Relaxed structures from a DFT study of an O vacancy holding one H in amorphous In-Ga-Zn oxide (In:Ga:Zn = 4:2:3)

They can include metastable forms and reference structures, such as a clean host or a free molecule. Learned potentials proposed many of the starting structures, and made any amorphous part.

A periodic cell (Ga16HIn32O95Zn24, charge +1), relaxed in HSE06:
168
Lattice="12.9624 0 0 0 12.9624 0 0 0 12.9624" pbc="T T T"
O 4.247 2.383 0.012
Ga 0.86 9.041 0.11
In 0.991 5.712 0.388
Zn 1.636 11.713 0.539
Zn 2.584 1.65 0.645
O 2.355 9.934 0.637
O 9.541 12.256 0.641
Zn 4.527 4.282 0.688
Zn 4.854 11.741 0.691
O 12.69 11.947 0.715
In 6.221 1.722 0.934
O 9.617 5.091 0.93
Ga 9.581 1.084 0.983
O 3.072 12.778 1.2
O 12.819 4.144 1.265
In 9.639 7.308 1.308
O 7.555 7.655 1.307
O 12.433 9.035 1.29
O 4.048 7.307 1.381
In 7.459 9.699 1.408
In 11.032 10.747 1.35
O 11.225 1.674 1.454
Zn 5.923 6.691 1.461
O 6.21 3.628 1.582
O 0.996 1.834 1.749
Zn 3.59 9.154 1.923
O 5.3 10.133 1.863
Zn 11.05 4.668 2.038
O 5.558 0.102 2.069
O 9.574 9.41 2.078
O 8.195 1.282 2.197
O 1.153 6.626 2.191
In 12.67 0.267 2.498
O 3.697 4.44 2.523
O 11.04 6.686 2.747
Ga 0.317 3.181 3.009
In 3.049 6.43 3.026
In 12.742 7.901 3.03
Zn 7.273 12.682 2.965
O 11.242 11.887 3.147
O 7.567 10.802 3.227
In 3.368 12.747 3.196
Ga 6.228 4.146 3.318
O 6.08 5.977 3.293
O 2.762 8.668 3.631
O 11.673 3.962 3.732
O 1.328 12.109 3.847
Ga 3.357 3.235 3.877
Zn 8.603 1.948 4.027
O 7.852 3.747 4.045
Zn 9.079 9.73 4.023
O 12.89 1.652 4.127
In 5.712 10.271 4.056
O 1.634 3.872 4.153
O 3.147 1.444 4.344
O 12.686 9.468 4.381
Zn 1.764 10.202 4.391
O 3.948 11.249 4.428
Zn 11.222 5.738 4.479
Ga 6.753 7.1 4.55
O 5.111 3.234 4.55
O 8.373 7.984 4.611
O 7.342 0.539 4.795
O 5.457 8.35 4.767
O 12.891 6.662 5.039
O 2.97 6.239 5.075
In 11.768 11.334 5.06
Zn 11.537 2.473 5.249
In 1.294 0.618 5.506
In 5.75 1.586 5.64
O 9.676 2.22 5.629
O 9.725 10.843 5.555
In 1.264 5.211 5.703
In 3.574 8.127 5.75
O 9.934 5.567 5.836
In 8.249 4.283 5.948
O 6.454 10.965 5.914
Zn 8.064 11.982 5.936
O 12.323 0.043 6.164
O 7.017 6.137 6.166
O 1.857 9.31 6.246
In 12.94 8.371 6.284
Zn 4.133 11.444 6.399
In 8.974 7.318 6.533
O 12.56 3.769 6.569
O 4.847 0.288 6.93
O 6.998 2.742 6.9
O 2.333 12.183 6.944
O 1.924 1.921 7.029
O 10.921 7.929 7.043
O 12.367 10.334 6.99
O 4.376 9.639 7.102
Zn 6.41 9.585 7.208
Zn 10.985 4.598 7.3
O 4.352 6.855 7.527
O 8.383 9.164 7.507
In 10.351 9.946 7.54
O 1.911 4.736 7.633
In 9.003 1.847 7.66
Ga 0.887 3.183 7.825
O 9.194 3.957 7.785
Zn 3.207 0.799 7.927
Ga 6.261 6.523 7.922
O 7.866 12.907 7.883
In 1.263 10.745 7.97
Zn 11.812 12.905 8.03
O 0.332 7.678 8.283
O 10.795 1.523 8.534
O 8.157 6.59 8.487
O 10.387 11.668 8.581
Zn 5.919 12.861 8.568
Ga 6.504 3.179 8.652
O 5.755 4.86 8.699
In 3.591 5.274 8.715
Ga 11.547 7.349 8.837
O 6.134 8.304 8.751
In 4.048 8.606 8.916
O 10.994 5.569 8.991
O 5.437 1.789 9.106
Ga 8.783 12.046 9.246
O 0.218 12.194 9.286
Zn 8.999 5.049 9.385
O 2.307 9.645 9.444
O 0.382 2.672 9.477
O 8.011 2.587 9.607
In 8.316 8.445 9.554
O 10.437 8.737 9.559
O 5.289 11.331 9.66
O 3.197 0.639 9.918
Zn 11.418 2.248 10.129
O 3.417 3.707 10.13
O 3.155 6.899 10.058
In 1.198 7.951 10.223
O 8.166 10.573 10.166
In 1.144 0.91 10.366
Zn 11.887 5.251 10.715
O 12.216 7.22 10.681
O 8.867 0.022 10.846
In 4.525 2.031 10.92
Ga 7.987 1.613 11.136
In 6.265 10.06 11.076
In 3.669 11.807 11.075
O 8.44 5.051 11.213
Ga 2.104 3.942 11.348
O 7.234 8.206 11.267
O 12.169 0.905 11.421
O 0.639 4.976 11.429
Ga 11.163 8.75 11.375
In 12.437 11.701 11.383
O 0.004 9.585 11.468
O 11.097 3.622 11.567
O 4.432 8.919 11.551
O 1.617 12.146 11.592
O 6.354 1.304 11.864
Zn 7.25 6.418 11.861
O 10.634 10.61 11.905
O 1.557 2.302 12.024
Ga 8.953 11.471 11.996
H 3.816 9.455 12.08
In 3.79 6.907 12.18
O 1.652 7.529 12.338
Ga 9.451 4.097 12.392
O 10.073 7.76 12.376
O 8.879 2.304 12.628
O 5.568 5.845 12.631
O 2.897 4.989 12.726
O 7.302 10.896 12.713
In 12.531 2.42 12.938

A periodic cell (Ga16HIn32O95Zn24, charge +1), relaxed in r2SCAN:
168
Lattice="12.9624 0 0 0 12.9624 0 0 0 12.9624" pbc="T T T"
Ga 0.771 9.045 0.058
In 1.049 5.654 0.331
O 2.29 10.029 0.417
Zn 4.589 4.287 0.591
Zn 2.631 1.638 0.66
Zn 4.907 11.69 0.676
Zn 1.494 11.834 0.672
O 9.507 12.268 0.664
O 12.588 11.998 0.767
In 6.236 1.692 0.917
Ga 9.571 1.101 0.988
O 9.703 5.089 0.95
O 12.873 4.073 1.217
O 7.6 7.572 1.198
O 3.101 12.709 1.159
In 9.733 7.303 1.349
O 4.041 7.366 1.335
O 12.422 9.044 1.302
Zn 5.903 6.713 1.44
In 7.458 9.627 1.386
In 10.986 10.75 1.389
O 11.211 1.693 1.484
O 6.252 3.631 1.519
O 1.051 1.777 1.773
Zn 3.467 9.197 1.792
O 5.243 10.058 1.855
Zn 11.166 4.704 2.038
O 5.561 0.045 2.06
O 9.548 9.388 2.113
O 8.167 1.275 2.193
O 1.133 6.372 2.22
O 3.716 4.451 2.417
In 12.605 0.297 2.563
O 11.182 6.733 2.736
Zn 7.292 12.642 2.942
Ga 0.411 3.187 2.993
In 3.068 6.435 2.97
In 0.048 7.95 3.035
Ga 6.332 4.188 3.241
O 6.091 6.01 3.248
O 2.249 8.707 3.243
O 7.532 10.762 3.214
O 11.156 11.913 3.192
In 3.418 12.732 3.182
O 11.796 4.019 3.738
Ga 3.49 3.281 3.818
O 1.353 12.171 3.838
Zn 8.597 1.928 4.015
O 7.954 3.777 3.96
Zn 9.058 9.736 4.044
In 5.668 10.228 4.031
O 12.927 1.68 4.158
O 1.747 3.798 4.167
O 3.528 1.461 4.326
O 12.637 9.496 4.421
Zn 1.785 10.234 4.396
O 3.847 11.132 4.424
Zn 11.253 5.815 4.456
O 5.205 3.439 4.559
Ga 6.661 7.111 4.574
O 8.261 8.034 4.633
O 5.266 8.298 4.695
O 7.308 0.527 4.766
O 2.962 6.302 5.027
O 12.939 6.671 5.047
In 11.724 11.31 5.088
Zn 11.548 2.549 5.209
In 1.259 0.571 5.547
In 5.634 1.611 5.495
O 9.697 2.237 5.58
O 9.681 10.831 5.588
In 1.285 5.178 5.667
O 9.939 5.581 5.789
In 8.239 4.274 5.906
O 6.397 10.926 5.908
Zn 8.024 11.964 5.893
In 3.587 8.05 5.974
O 12.282 0.028 6.18
O 6.989 6.13 6.159
O 1.885 9.282 6.224
In 12.927 8.373 6.284
Zn 4.139 11.402 6.407
In 8.959 7.326 6.526
O 12.578 3.764 6.56
O 4.835 0.275 6.849
O 6.992 2.694 6.85
O 2.33 12.139 6.934
O 1.97 1.904 6.982
O 12.374 10.325 7.04
O 10.912 7.917 7.051
Zn 10.987 4.604 7.257
O 4.362 9.636 7.262
Zn 6.414 9.602 7.268
O 8.38 9.19 7.536
In 9.041 1.853 7.611
O 1.934 4.705 7.607
O 4.361 6.806 7.58
In 10.354 9.946 7.596
Ga 0.91 3.147 7.81
O 9.19 3.969 7.754
O 7.987 12.878 7.816
Zn 3.228 0.766 7.932
Ga 6.303 6.487 7.942
In 1.271 10.725 8.025
Zn 11.819 12.893 8.051
Zn 6.087 0.065 8.334
O 0.316 7.691 8.308
O 10.832 1.535 8.504
O 8.202 6.568 8.484
Ga 6.525 3.163 8.617
O 5.784 4.838 8.705
In 3.613 5.169 8.728
O 6.19 8.251 8.73
O 10.455 11.633 8.724
Ga 11.518 7.318 8.843
O 11.011 5.523 8.971
O 5.457 1.774 9.061
In 4.097 8.525 9.078
Ga 8.803 12.04 9.272
O 0.226 12.177 9.285
Zn 9.005 5.014 9.402
O 0.434 2.607 9.465
O 5.546 11.489 9.486
O 8.036 2.589 9.592
In 8.277 8.438 9.589
O 10.412 8.716 9.568
O 2.288 9.673 9.599
H 4.677 11.869 9.716
O 3.235 0.455 9.86
O 3.087 6.794 10.042
Zn 11.467 2.239 10.103
O 3.445 3.556 10.081
In 1.16 7.818 10.243
O 8.121 10.6 10.211
In 1.234 0.829 10.373
Zn 11.906 5.188 10.698
O 12.153 7.159 10.716
O 8.915 0.042 10.855
In 4.511 1.795 10.899
Ga 7.997 1.618 11.129
O 8.491 5.096 11.244
O 4.401 8.928 11.216
In 6.2 10.106 11.152
Ga 2.154 3.887 11.301
O 0.712 4.981 11.323
O 7.229 8.271 11.333
In 12.332 11.697 11.344
O 12.174 0.888 11.397
Ga 11.107 8.727 11.377
O 12.893 9.559 11.417
In 3.162 10.801 11.451
O 11.129 3.589 11.562
O 1.491 12.078 11.672
O 6.379 1.186 11.85
O 10.576 10.59 11.945
O 1.596 2.257 12.025
Zn 7.411 6.522 12.031
Ga 8.906 11.488 12.017
In 3.853 6.975 12.121
Ga 9.493 4.104 12.404
O 1.646 7.539 12.364
O 9.973 7.779 12.374
O 8.865 2.322 12.636
O 2.969 4.988 12.633
O 5.62 5.886 12.613
O 7.243 10.963 12.784
In 12.55 2.354 12.931
O 4.285 2.334 12.957

A periodic cell (Ga16HIn32O95Zn24, charge +1), relaxed in HSE06:
168
Lattice="12.9624 0 0 0 12.9624 0 0 0 12.9624" pbc="T T T"
Ga 0.773 9.035 0.056
In 1.055 5.654 0.334
O 2.293 10.017 0.403
Zn 4.569 4.288 0.612
Zn 2.62 1.619 0.655
Zn 4.885 11.69 0.681
Zn 1.5 11.815 0.667
O 9.518 12.264 0.653
O 12.594 12 0.778
In 6.218 1.704 0.905
O 9.711 5.094 0.942
Ga 9.571 1.096 0.975
O 12.89 4.073 1.219
O 3.08 12.71 1.21
O 4.039 7.371 1.328
O 7.599 7.629 1.258
O 12.447 9.074 1.317
Zn 5.915 6.743 1.434
In 9.707 7.313 1.352
In 7.466 9.663 1.413
In 10.995 10.755 1.392
O 11.215 1.682 1.465
O 6.217 3.614 1.554
O 1.041 1.775 1.789
Zn 3.473 9.202 1.786
O 5.246 10.067 1.878
O 5.584 0.047 1.998
Zn 11.196 4.74 2.021
O 9.557 9.412 2.116
O 8.181 1.281 2.183
O 1.119 6.403 2.202
O 3.707 4.498 2.433
In 12.59 0.309 2.562
O 11.169 6.75 2.734
Zn 7.277 12.662 2.931
Ga 0.415 3.174 3.005
In 3.043 6.469 2.959
In 0.034 7.964 3.032
O 6.125 6.027 3.24
O 2.243 8.714 3.229
O 7.52 10.776 3.232
O 11.188 11.9 3.193
In 3.379 12.739 3.219
Ga 6.332 4.207 3.261
O 11.808 4.025 3.727
Ga 3.517 3.321 3.825
O 1.354 12.179 3.883
Zn 8.585 1.934 4.014
O 7.949 3.781 3.974
Zn 9.046 9.727 4.047
In 5.663 10.231 4.041
O 3.665 1.495 4.247
O 12.908 1.665 4.172
O 1.758 3.78 4.175
O 12.639 9.481 4.439
Zn 1.788 10.216 4.414
O 3.854 11.142 4.427
Zn 11.261 5.821 4.454
O 5.209 3.506 4.604
Ga 6.671 7.114 4.577
O 8.27 8.027 4.651
O 5.283 8.307 4.722
O 7.285 0.541 4.755
O 2.951 6.323 5.009
O 12.948 6.662 5.06
In 11.705 11.278 5.087
Zn 11.533 2.583 5.194
In 5.626 1.634 5.479
In 1.179 0.523 5.592
O 9.692 2.232 5.584
O 9.678 10.822 5.587
In 1.302 5.177 5.656
O 9.938 5.579 5.784
In 8.241 4.272 5.909
O 6.392 10.923 5.91
Zn 8.008 11.975 5.892
In 3.598 8.041 5.984
O 6.995 6.127 6.158
O 1.895 9.255 6.224
O 12.236 12.936 6.197
In 12.942 8.36 6.294
Zn 4.129 11.401 6.416
In 8.967 7.314 6.528
O 12.579 3.772 6.562
O 4.824 0.292 6.832
O 6.993 2.698 6.843
O 1.942 1.877 6.95
O 2.309 12.119 6.958
O 10.917 7.907 7.052
O 12.383 10.295 7.058
Zn 10.988 4.619 7.257
O 4.358 9.629 7.273
Zn 6.412 9.59 7.259
O 8.389 9.17 7.524
In 9.037 1.855 7.611
O 1.966 4.674 7.576
O 4.353 6.801 7.582
In 10.356 9.925 7.586
O 9.195 3.962 7.743
Ga 0.914 3.138 7.79
O 7.975 12.887 7.814
Zn 3.218 0.767 7.919
Ga 6.301 6.478 7.932
In 1.256 10.72 8.054
Zn 11.784 12.871 8.077
Zn 6.067 0.075 8.326
O 0.326 7.676 8.307
O 10.798 1.51 8.532
O 8.201 6.562 8.475
Ga 6.52 3.162 8.603
O 5.777 4.837 8.696
In 3.609 5.174 8.728
O 6.188 8.235 8.713
O 10.412 11.608 8.694
Ga 11.529 7.318 8.843
O 11.017 5.527 8.975
O 5.446 1.788 9.058
In 4.101 8.519 9.077
Ga 8.775 12.024 9.261
O 0.211 12.169 9.306
O 0.44 2.584 9.439
Zn 9.017 5.014 9.386
O 5.564 11.499 9.507
O 8.024 2.58 9.574
In 8.285 8.43 9.562
O 10.413 8.701 9.567
O 2.29 9.664 9.601
H 4.717 11.883 9.779
O 3.219 0.51 9.855
O 3.086 6.797 10.039
Zn 11.485 2.228 10.106
O 3.444 3.587 10.095
In 1.168 7.826 10.236
O 8.117 10.572 10.191
In 1.23 0.827 10.382
Zn 11.914 5.199 10.704
O 12.175 7.17 10.701
O 8.869 0.022 10.845
In 4.505 1.825 10.887
Ga 7.995 1.622 11.116
In 6.224 10.065 11.145
O 8.495 5.061 11.23
O 4.423 8.907 11.201
Ga 2.157 3.89 11.318
O 0.71 4.97 11.344
O 7.253 8.225 11.299
O 12.191 0.887 11.411
Ga 11.119 8.736 11.369
O 12.898 9.562 11.426
In 12.354 11.699 11.368
In 3.186 10.796 11.467
O 11.138 3.592 11.565
O 1.506 12.073 11.669
O 6.371 1.25 11.842
Zn 7.345 6.452 11.933
O 10.592 10.606 11.921
O 1.582 2.264 12.03
Ga 8.92 11.48 12.009
In 3.84 6.977 12.123
Ga 9.504 4.099 12.406
O 1.643 7.533 12.356
O 10.044 7.784 12.408
O 8.885 2.313 12.614
O 2.963 5 12.639
O 5.601 5.89 12.62
O 7.275 10.914 12.761
O 4.265 2.341 12.943
In 12.549 2.365 12.934
